Relaxed structures: P4/nmm WO3(001) on Fd-3m C(100)

2 cells of WO3(001) on 9 of C(100), with [1-10] along [011]; the film is strained by +0.7% and +0.7% in the plane and +0.2% along its normal. The learned potential PET-MAD placed the film on the substrate, for up to three pairs of terminations. DFT then relaxed up to 6 Å on each side of the interface, with the rest of the substrate held and the rest of the film rigid, and the same atoms of each slab alone.

The strained slab of P4/nmm WO3(001) alone (72 O and 24 W atoms), relaxed in r2SCAN+rVV10:
96
Lattice="7.5494 0 0 0 7.5494 0 0 0 38.4" pbc="T T F"
O 3.069 1.906 7.309
O 6.817 5.655 7.309
W 3.116 1.958 8.992
W 6.767 5.606 8.993
O 4.995 1.897 9.242
O 6.824 3.727 9.242
O 3.061 3.834 9.242
O 4.889 5.663 9.243
O 6.827 0.024 9.287
O 1.149 1.896 9.287
O 1.186 5.664 9.285
O 3.058 7.537 9.287
W 6.882 1.84 9.657
W 3.001 5.723 9.658
O 3.061 1.9 11.3
O 6.822 5.66 11.3
O 6.848 1.875 11.383
O 3.036 5.687 11.383
W 3.054 1.894 13.045
W 6.829 5.668 13.045
O 3.06 0.007 13.313
O 6.824 0.006 13.312
O 1.168 1.891 13.316
O 4.941 1.902 13.316
O 3.049 3.781 13.312
O 6.834 3.782 13.313
O 1.166 5.676 13.316
O 4.942 5.665 13.316
W 6.829 1.894 13.564
W 3.054 5.669 13.564
O 3.053 1.893 15.239
O 6.828 5.668 15.239
O 6.829 1.894 15.315
O 3.054 5.669 15.315
W 3.054 1.894 16.99
W 6.829 5.668 16.99
O 3.06 0.007 17.24
O 6.824 0.006 17.239
O 1.168 1.891 17.242
O 4.941 1.902 17.243
O 3.049 3.781 17.239
O 6.834 3.782 17.24
O 1.166 5.676 17.243
O 4.942 5.665 17.242
W 6.829 1.894 17.49
W 3.054 5.669 17.49
O 3.053 1.893 19.165
O 6.829 1.894 19.242
O 3.054 5.669 19.242
O 6.828 5.668 19.165
W 3.054 1.894 20.916
W 6.829 5.668 20.916
O 3.06 0.007 21.167
O 6.824 0.006 21.165
O 1.168 1.891 21.169
O 4.941 1.902 21.17
O 3.049 3.781 21.165
O 6.834 3.782 21.167
O 1.166 5.676 21.17
O 4.942 5.665 21.169
W 6.829 1.894 21.417
W 3.054 5.669 21.417
O 3.053 1.893 23.092
O 6.828 5.668 23.092
O 6.829 1.894 23.169
O 3.054 5.669 23.169
W 3.054 1.894 24.843
W 6.829 5.668 24.843
O 3.06 0.007 25.093
O 6.824 0.006 25.092
O 1.168 1.891 25.096
O 4.941 1.902 25.097
O 3.049 3.781 25.092
O 6.834 3.782 25.093
O 1.166 5.676 25.097
O 4.942 5.665 25.096
W 6.829 1.894 25.344
W 3.054 5.669 25.344
O 3.055 1.891 27.085
O 6.829 1.896 27.096
O 3.054 5.67 27.096
O 6.83 5.666 27.085
W 3.065 1.891 28.8
W 6.84 5.666 28.8
O 3.055 0.039 29.197
O 1.2 1.886 29.202
O 4.904 1.901 29.198
O 3.041 3.746 29.197
O 6.83 3.813 29.197
O 1.13 5.676 29.198
O 4.975 5.661 29.202
O 6.815 7.521 29.197
W 6.842 1.891 29.463
W 3.067 5.666 29.463
O 6.83 1.898 31.146
O 3.055 5.672 31.146
